Relaxed structures: amorphous Si53Y25Ti22 oxide

A learned potential made each cell by melting and quenching, and DFT then relaxed it at 0 K.

A cell of the glass, with its volume free (O64Si18Ti8Y8), relaxed in r2SCAN+rVV10:
98
Lattice="10.8384 0 0 0 10.8384 0 0 0 10.8384" pbc="T T T"
Si 3.106 3.451 0.114
O 9.07 3.804 0.097
O 3.963 2.038 0.314
O 3.834 4.818 0.575
O 8.083 6.289 0.78
O 1.766 3.039 0.998
O 0.24 5.896 1.012
Si 4.277 8.395 1.04
Y 8.132 8.556 0.956
O 6.005 0.708 1.187
O 10.328 10.233 1.228
O 5.871 8.395 1.417
O 3.548 9.79 1.483
Si 5.072 1.979 1.59
O 5.791 3.363 1.595
O 3.62 7.087 1.766
Y 7.581 4.399 1.895
Si 4.258 5.581 1.965
O 10.315 1.922 2.339
Si 1.096 2.373 2.284
Si 10.694 0.284 2.492
O 1.486 0.722 2.51
O 5.785 5.924 2.451
Si 10.519 6.168 2.506
O 9.842 7.676 2.613
O 4.13 1.776 2.928
O 9.487 4.987 2.946
O 3.555 4.653 3.072
O 7.686 8.79 3.182
Ti 6.031 7.805 3.309
O 7.736 2.827 3.489
O 1.32 3.259 3.597
O 0.839 6.2 3.66
Y 3.398 10.59 3.656
O 10.174 10.359 3.803
O 4.848 8.906 3.893
Ti 3.238 3.242 4.131
Ti 9.315 8.759 4.091
Y 9.809 3.389 4.57
Si 6.992 2.401 4.86
O 6.653 6.955 4.881
O 7.083 0.783 5.069
O 5.397 2.778 5.15
O 2.559 1.69 5.176
Si 0.353 6.343 5.208
O 10.301 7.732 5.356
O 2.6 9.801 5.473
O 3.457 4.204 5.634
O 10.332 5.105 5.747
O 8.138 9.053 5.703
O 10.019 1.612 5.93
O 7.878 3.292 5.888
O 1.672 6.554 6.125
Si 7.259 7.695 6.162
O 5.018 10.56 6.345
Ti 6.889 10.433 6.438
Si 4.633 3.442 6.495
Si 3.692 9.708 6.627
Si 2.253 2.028 6.747
O 8.188 6.686 6.982
O 3.785 8.081 7.001
O 1.404 3.403 7.063
O 6.299 8.481 7.191
O 3.8 2.274 7.318
O 5.565 4.437 7.276
Si 2.372 7.302 7.352
O 1.26 0.922 7.489
Ti 9.705 1.202 7.548
O 7.999 0.414 7.577
Y 7.685 4.594 7.583
O 1.312 8.492 7.829
Y 9.922 7.712 8.047
O 10.402 10.158 8.076
O 3.047 10.257 8.058
Si 1.31 10.203 8.187
O 9.006 2.94 8.33
O 2.969 6.161 8.339
Ti 1.641 4.584 8.441
Y 5.144 7.181 8.738
O 0.455 6.105 8.799
O 8.899 5.889 9.223
O 2.887 3.637 9.389
O 5.637 0.057 9.532
O 6.404 5.397 9.5
O 0.459 3.851 9.679
O 7.09 7.835 9.803
O 1.293 10.374 9.848
O 9.951 1.308 9.855
Si 8.891 2.544 9.924
Si 7.565 6.33 10.087
O 9.791 8.515 10.09
O 7.374 2.036 10.204
Ti 10.183 10.272 10.201
Y 3.629 10.689 10.209
Ti 10.39 5.237 10.277
O 4.114 8.401 10.251
Si 6.778 0.549 10.531
O 8.08 10.438 10.696

A cell of the glass, with its volume free (O67Si19Ti7Y10), relaxed in r2SCAN+rVV10:
103
Lattice="11.0323 0 0 0 11.0323 0 0 0 11.0323" pbc="T T T"
O 0.526 1.282 0.443
O 7.671 7.253 0.512
Y 3.839 7.528 0.688
O 10.65 7.484 0.693
O 1.914 8.85 0.695
Y 8.828 9.17 0.664
O 4.311 10.423 0.809
O 2.148 6.132 1.099
Si 6.566 6.213 1.064
O 6.22 1.08 1.209
Si 1.894 4.527 1.204
Si 7.777 1.581 1.253
O 8.608 0.225 1.552
O 7.138 4.856 1.675
O 3.086 3.635 1.865
Si 5.472 10.856 1.881
Si 0.41 0.887 1.952
O 0.546 4.599 2.136
Ti 0.149 6.429 2.122
O 5.576 6.89 2.193
O 6.385 9.555 2.24
O 10.974 10.367 2.221
O 7.851 2.577 2.541
O 3.875 8.611 2.74
O 1.821 0.882 2.877
O 9.483 6.147 2.883
Y 1.942 9.606 2.87
O 10.595 1.829 3.014
Si 6.991 3.876 2.95
O 9.028 8.8 3
O 5.4 3.579 3.21
O 4.83 0.302 3.306
Si 3.828 3.876 3.265
O 0.759 7.622 3.358
Ti 5.521 8.253 3.422
O 3.413 5.417 3.582
Y 9.172 10.936 3.735
Si 8.822 7.411 3.761
O 7.269 7.326 4.204
O 7.548 4.485 4.327
O 7.298 0.72 4.446
Ti 0.995 1.929 4.37
O 3.159 2.862 4.364
Si 5.778 0.348 4.647
O 4.663 7.367 4.887
Si 3.482 6.245 4.979
Y 9.623 4.716 5.06
O 9.792 7.002 5.088
O 5.831 9.75 5.116
O 10.81 0.701 5.199
O 0.431 3.454 5.188
O 1.407 9.538 5.162
Ti 0.478 7.818 5.339
O 2.022 6.736 5.43
O 4.896 1.233 5.696
O 10.062 9.392 5.745
O 2.103 1.238 5.841
Si 3.511 2.063 5.793
Y 6.373 5.963 5.863
O 4.233 5.208 5.965
Si 0.299 10.433 6.021
O 8.199 5.172 6.675
Si 6.227 9.363 6.683
O 3.476 3.099 7.012
O 6.645 7.86 7.013
O 0.434 7.635 7.247
O 7.486 10.298 7.169
O 10.566 5.071 7.26
Y 1.015 3.5 7.419
O 4.909 9.798 7.51
O 0.365 10.497 7.606
O 2.885 8.229 7.799
Ti 4.084 4.738 7.904
Si 9.147 5.445 7.976
O 2.317 5.602 7.969
O 5.636 5.57 8.052
Si 1.729 7.13 8.115
Y 9.517 9.04 8.076
O 7.329 1.908 8.272
O 10.381 2.441 8.399
O 8.93 6.964 8.509
Si 3.907 9.173 8.614
Ti 7.309 0.129 8.86
O 1.909 2.118 8.907
Ti 8.703 2.593 9.197
O 8.668 4.455 9.158
Y 6.705 7.216 9.337
O 9.05 0.394 9.354
Y 0.291 0.675 9.447
O 3.194 10.426 9.417
O 3.919 3.861 9.485
O 7.762 9.252 9.628
O 5.665 0.252 9.73
O 1.342 7.317 9.684
O 4.676 8.281 9.721
Si 2.802 2.827 10.04
O 10.729 9.405 10.12
Si 4.217 0.233 10.418
O 3.564 1.64 10.837
O 1.725 3.791 10.817
Si 0.707 8.314 10.798
O 5.488 6.084 10.902
O 8.234 2.356 10.971

A cell of the glass, with its volume free (O64Si18Ti8Y8), relaxed in r2SCAN+rVV10:
98
Lattice="10.8514 0 0 0 10.8514 0 0 0 10.8514" pbc="T T T"
O 10.293 0.502 0.03
O 4.508 0.073 0.171
Y 2.748 3.703 0.509
O 0.606 5.306 0.726
O 1.995 0.001 0.781
O 6.76 7.57 0.935
O 3.652 8.688 1
O 4.702 3.467 1.083
Ti 9.086 10.413 1.094
Si 3.424 10.271 1.233
Si 8.461 2.658 1.447
O 10.346 9.321 1.669
O 9.826 3.465 1.786
O 7.279 3.573 1.975
O 8.481 1.147 2.055
O 9.651 6.836 2.068
O 1.414 7.723 2.246
Ti 5.625 4.226 2.38
Ti 10.284 5.141 2.389
O 7.868 9.52 2.447
Si 10.742 8.005 2.521
O 2.095 3.095 2.628
O 3.431 5.435 2.563
Ti 6.921 8.085 2.667
O 3.64 10.638 2.79
O 6.516 5.997 3.085
Y 3.291 7.656 3.139
O 6.118 0.576 3.315
Si 2.319 4.569 3.35
O 0.885 5.341 3.441
O 5.362 8.835 3.379
Si 4.961 10.441 3.756
O 5.206 3.462 3.862
Ti 7.867 0.568 3.97
O 8.957 5.082 4.004
O 10.491 8.111 4.143
O 9.713 10.83 4.073
Si 7.569 5.874 4.332
Ti 1.724 2.319 4.518
O 0.148 2.891 4.545
O 7.792 7.55 4.492
O 1.387 0.468 4.791
O 7.942 2.096 4.783
O 2.66 4.04 4.845
O 2.167 8.53 4.96
O 4.193 6.669 5.137
Si 10.708 0.116 5.272
O 7.469 10.095 5.309
O 4.447 10.532 5.257
Si 0.659 8.221 5.378
Y 9.186 3.528 5.696
Y 4.715 4.43 5.68
O 6.95 5.271 5.696
Si 7.551 8.608 5.797
O 0.175 9.604 6.226
O 10.172 1.263 6.331
O 0.469 6.982 6.428
O 6.134 8.02 6.415
O 2.32 2.038 6.537
Si 4.603 7.446 6.47
Y 2.83 10.386 6.507
O 0.415 4.24 6.992
O 8.544 8.169 6.99
O 9.163 5.466 7.096
O 5.499 3.228 7.227
Si 10.724 5.771 7.317
O 3.631 8.406 7.291
O 2.956 4.582 7.513
O 4.934 6.153 7.563
Ti 1.71 3.173 7.786
Y 7.3 6.407 7.838
Si 9.893 1.25 7.937
O 8.918 2.587 8.078
O 9.231 10.755 8.363
O 0.485 1.664 8.604
Si 3.772 5.487 8.587
O 3.817 10.738 8.555
Y 9.874 8.808 8.71
Si 5.647 3.336 8.786
O 0.213 6.278 8.862
O 7.092 4.142 9.085
O 1.072 9.714 9.199
O 6.057 8.122 9.35
O 5.497 1.893 9.481
Si 8.503 3.388 9.454
O 4.558 4.369 9.484
O 3.139 6.567 9.537
O 1.386 4.036 9.56
O 8.43 7.188 9.584
Y 3.924 8.615 9.583
Si 4.173 0.98 9.695
O 9.596 4.472 9.848
O 2.813 1.889 9.891
Si 0.234 5.084 10.035
Ti 1.054 0.393 10.107
Si 7.324 8.108 10.367
O 8.215 9.484 10.562
O 8.285 2.395 10.683

A cell of the glass, with its volume free (O64Si18Ti8Y8), relaxed in r2SCAN+rVV10:
98
Lattice="10.9859 0 0 0 10.9859 0 0 0 10.9859" pbc="T T T"
Ti 7.507 8.376 0.318
Y 3.557 9.627 0.489
O 6.802 4.286 0.817
O 7.497 0.433 0.874
O 4.213 4.44 0.95
O 9.139 8.42 1.064
O 9.277 5.647 1.204
O 6.788 6.807 1.328
O 0.285 0.123 1.394
Si 7.712 5.466 1.468
O 0.539 6.593 1.473
O 4.874 0.255 1.828
Y 2.637 5.78 1.85
O 3.196 7.933 1.958
Si 6.563 10.82 2.001
O 6.726 9.221 2.071
Ti 5.397 4.328 2.297
Ti 10.009 7.422 2.329
Si 0.554 10.327 2.788
O 2.197 10.071 2.853
O 10.877 8.885 2.97
O 5.026 2.714 3.058
O 7.454 5.052 3.091
O 4.749 5.745 3.151
Si 4.949 1.135 3.288
Y 6.199 7.504 3.373
Si 2.975 8.69 3.396
O 8.553 7.134 3.455
O 6.466 0.475 3.558
O 1.917 4.99 3.647
O 10.913 0.386 3.812
O 0.196 2.993 3.753
O 10.266 5.505 3.787
O 4.491 8.925 3.926
Si 0.523 4.523 4.277
Si 8.665 5.532 4.278
O 3.91 0.727 4.434
O 2.134 7.927 4.538
Si 0.084 1.692 4.688
O 8.576 3.991 4.981
O 6.796 8.427 5.368
O 9.792 1.814 5.719
O 8.331 6.277 5.709
O 1.292 1.507 5.766
O 0.323 9.706 5.799
Y 5.153 9.854 5.791
O 0.622 4.514 5.877
Ti 3.208 1.386 6.138
Si 8.649 2.921 6.134
O 3.493 3.055 6.107
Ti 1.821 8.671 6.239
Si 7.905 7.71 6.306
O 3.021 9.929 6.302
O 7.245 2.231 6.508
O 5.01 0.837 6.737
Y 2.544 4.949 6.691
O 9.091 8.718 6.695
O 4.665 6.135 6.822
Si 10.34 9.641 7.091
O 2.447 7.208 7.32
Si 6.158 1.641 7.58
O 9.34 3.383 7.578
O 7.225 7.345 7.709
Y 0.257 1.914 7.768
O 5.038 8.855 7.933
O 9.95 10.983 7.872
O 0.52 8.784 7.965
O 2.468 1.133 8.077
Ti 4.185 7.043 8.153
O 6.847 0.391 8.398
O 1.376 3.73 8.385
O 5.422 2.719 8.468
O 7.459 4.859 8.75
Si 8.699 3.823 9.049
O 3.387 5.148 9.044
Si 7.134 6.446 9.001
Ti 5.823 9.888 9.232
Si 3.185 1.179 9.522
O 5.571 6.379 9.456
Si 0.945 8.425 9.519
Si 2.297 4.087 9.645
O 8.04 2.548 9.707
O 4.464 0.21 9.75
O 0.2 7.014 9.797
O 7.615 9.481 9.78
Y 8.58 0.508 9.907
O 9.897 4.509 9.852
O 2.51 8.449 9.902
O 10.793 1.299 10.003
Y 5.372 4.168 9.981
O 3.206 2.739 10.07
O 8.07 6.96 10.174
O 0.212 9.66 10.317
O 2.215 0.397 10.656
Si 0.596 0.173 10.814
O 5.44 8.939 10.751
O 1.514 4.693 10.949
Ti 10.825 5.679 10.937

A cell of the glass, with its volume free (O67Si19Ti7Y10), relaxed in r2SCAN+rVV10:
103
Lattice="11.0081 0 0 0 11.0081 0 0 0 11.0081" pbc="T T T"
Si 5.053 8.24 0.144
O 8.177 9.145 0.074
O 9.022 2.865 0.179
O 3.272 4.415 0.181
O 1.293 5.881 0.512
Si 9.815 4.24 0.558
O 6.227 7.226 0.587
O 1.078 8.591 0.759
O 9.743 7.407 0.895
O 8.239 5.007 1.025
O 5.707 4.17 1.115
Y 3.657 10.935 1.231
Si 4.186 4.477 1.524
O 4.153 8.551 1.499
Si 8.911 8.715 1.498
O 1.571 10.865 1.828
O 9.999 9.847 1.948
Si 7.091 4.315 1.965
O 10.435 4.292 2.091
Y 2.327 7.17 2.075
Si 0.598 9.651 2.056
O 4.102 5.931 2.243
O 7.44 2.801 2.472
O 3.607 3.376 2.569
O 7.856 8.359 2.638
Y 5.978 7.364 2.988
O 4.113 0.811 3.135
O 6.756 5.304 3.215
O 0.919 8.6 3.255
Si 10.917 4.675 3.532
O 1.236 5.725 3.519
Si 4.137 2.297 3.664
O 9.164 1.312 3.999
Ti 7.418 1.876 4.031
O 6.502 0.202 4.111
O 5.501 2.8 4.384
O 0.562 3.484 4.44
O 9.806 5.487 4.365
O 4.761 9.043 4.436
O 3.053 7.153 4.615
O 2.964 2.373 4.852
O 0.535 0.32 5.005
Si 1.824 6.164 5.006
O 8.015 3.402 5.06
Si 5.659 10.289 5.118
Si 10.056 0.864 5.269
Y 6.225 4.732 5.324
O 6.023 6.925 5.299
Y 0.038 9.042 5.408
Si 1.815 3.353 5.47
Si 3.565 8.49 5.484
O 2.299 9.459 5.547
O 2.475 4.847 5.715
O 9.315 10.487 5.819
O 0.675 6.791 5.925
O 6.81 9.451 6.017
Ti 9.71 5.988 6.106
Y 2.46 0.545 6.185
O 9.167 7.797 6.173
O 4.602 10.858 6.202
O 7.517 1.304 6.437
O 10.011 1.965 6.468
O 7.923 5.704 6.456
Ti 7.298 7.506 6.563
O 1.527 2.612 6.845
Ti 8.487 3.07 6.791
O 3.908 8.083 7.027
Ti 7.862 10.711 7.004
O 10.023 4.473 7.134
O 6.664 3.589 7.242
O 0.229 9.484 7.479
O 3.048 0.631 8.317
O 7.082 7.603 8.33
O 4.973 5.221 8.361
O 6.443 10.565 8.382
Y 0.14 3.136 8.482
Si 5.708 3.809 8.542
Y 3.217 6.45 8.505
Y 4.395 9.833 8.54
O 4.599 2.651 8.554
O 8.878 10.256 8.636
O 8.883 2.511 8.674
Si 10.281 9.376 8.743
O 1.531 5.096 9.095
O 9.877 7.851 9.253
Si 3.444 1.844 9.371
O 1.482 7.798 9.493
O 2.124 2.774 9.636
O 6.805 3.663 9.773
O 4.28 7.743 9.831
O 0.159 10.095 9.94
Si 7.979 2.545 10.024
Ti 7.294 10.401 9.992
O 9.864 5.424 10.306
Y 7.966 6.81 10.252
Si 1.498 9.236 10.271
O 2.889 9.949 10.285
O 7.381 1.094 10.458
Si 1.766 4.302 10.538
Ti 0.032 6.889 10.579
O 4.067 1.348 10.749
O 5.601 9.748 10.693
O 0.313 3.6 10.907

A cell of the glass, with its volume free (O64Si18Ti8Y8), relaxed in r2SCAN+rVV10:
98
Lattice="10.8664 0 0 0 10.8664 0 0 0 10.8664" pbc="T T T"
O 2.673 9.942 0.004
O 10.453 1.092 0.189
Ti 10.396 2.87 0.227
O 6.665 2.124 0.27
Y 7.215 4.793 0.556
O 2.761 5.514 0.686
O 4.203 8.156 1.003
Si 10.074 6.714 1.303
Si 3.435 9.542 1.424
O 9.679 8.312 1.521
O 8.866 5.768 1.819
O 10.21 3.403 1.927
O 7.549 10.151 1.971
O 4.286 10.819 1.974
Si 2.052 5.595 2.117
O 5.911 5.802 2.116
Y 6.308 1.061 2.228
O 0.628 6.413 2.251
Ti 4.736 7.137 2.403
O 7.531 3.492 2.483
Si 8.615 9.096 2.497
O 2.366 9.29 2.616
O 2.064 4.154 2.859
O 3.04 6.548 3.014
Si 9.035 3.199 3.072
O 0.765 0.81 3.256
O 9.037 1.581 3.352
O 8.021 7.877 3.447
O 5.342 8.479 3.384
O 9.576 9.872 3.629
O 4.819 1.88 3.749
Y 2.831 0.38 3.774
Y 7.449 5.602 3.764
Si 10.202 0.536 3.873
Y 1.454 7.82 4.111
O 9.182 4.211 4.33
Si 2.142 4.214 4.501
O 10.395 7.427 4.915
O 2.103 2.657 5.034
O 3.565 4.742 5.012
Si 5.518 2.362 5.135
O 5.981 3.992 5.113
O 1.055 5.208 5.066
O 5.535 6.548 5.068
Ti 8.784 8.144 5.174
Ti 5.515 8.651 5.206
O 1.458 9.779 5.231
O 4.128 9.974 5.194
O 6.852 1.524 5.366
O 10.137 0.651 5.516
O 7.134 9.372 5.539
Si 4.942 5.17 5.666
O 8.171 6.583 5.74
O 2.774 7.597 5.865
Y 10.06 5.404 6.112
O 4.362 2.203 6.33
Si 2.743 2.209 6.481
Ti 2.94 9.164 6.538
Y 8.04 0.371 6.684
O 2.131 0.741 6.715
O 9.619 9.278 6.723
Ti 0.517 10.578 6.694
O 4.908 8.508 7.044
O 4.847 4.935 7.279
O 9.224 3.991 7.519
O 2.183 3.155 7.669
O 1.353 9.235 7.699
O 10.372 6.972 7.865
O 6.228 10.762 7.965
O 10.158 0.545 8.147
Si 9.614 8.371 8.1
O 6.5 6.671 8.154
Si 5.269 9.516 8.267
O 7.66 1.971 8.365
Si 5.76 5.33 8.532
O 8.08 8.481 8.513
O 3.688 10.003 8.454
Si 8.286 3.451 8.646
O 6.895 4.268 8.997
O 2.62 6.002 9.002
Si 2.172 2.817 9.258
Y 1.127 7.44 9.339
Si 6.995 7.642 9.372
O 10.337 9.056 9.439
O 2.298 1.222 9.471
O 5.768 8.705 9.576
Ti 6.63 1.046 9.717
Si 3.369 0.066 9.783
Ti 9.804 10.809 9.794
O 3.441 3.551 9.931
O 0.885 3.409 10.019
O 5.002 5.492 9.993
Si 3.397 5.172 10.101
O 8.036 10.8 10.065
O 4.83 0.592 10.159
O 8.926 3.511 10.179
O 7.47 6.806 10.613
O 10.708 6.484 10.725
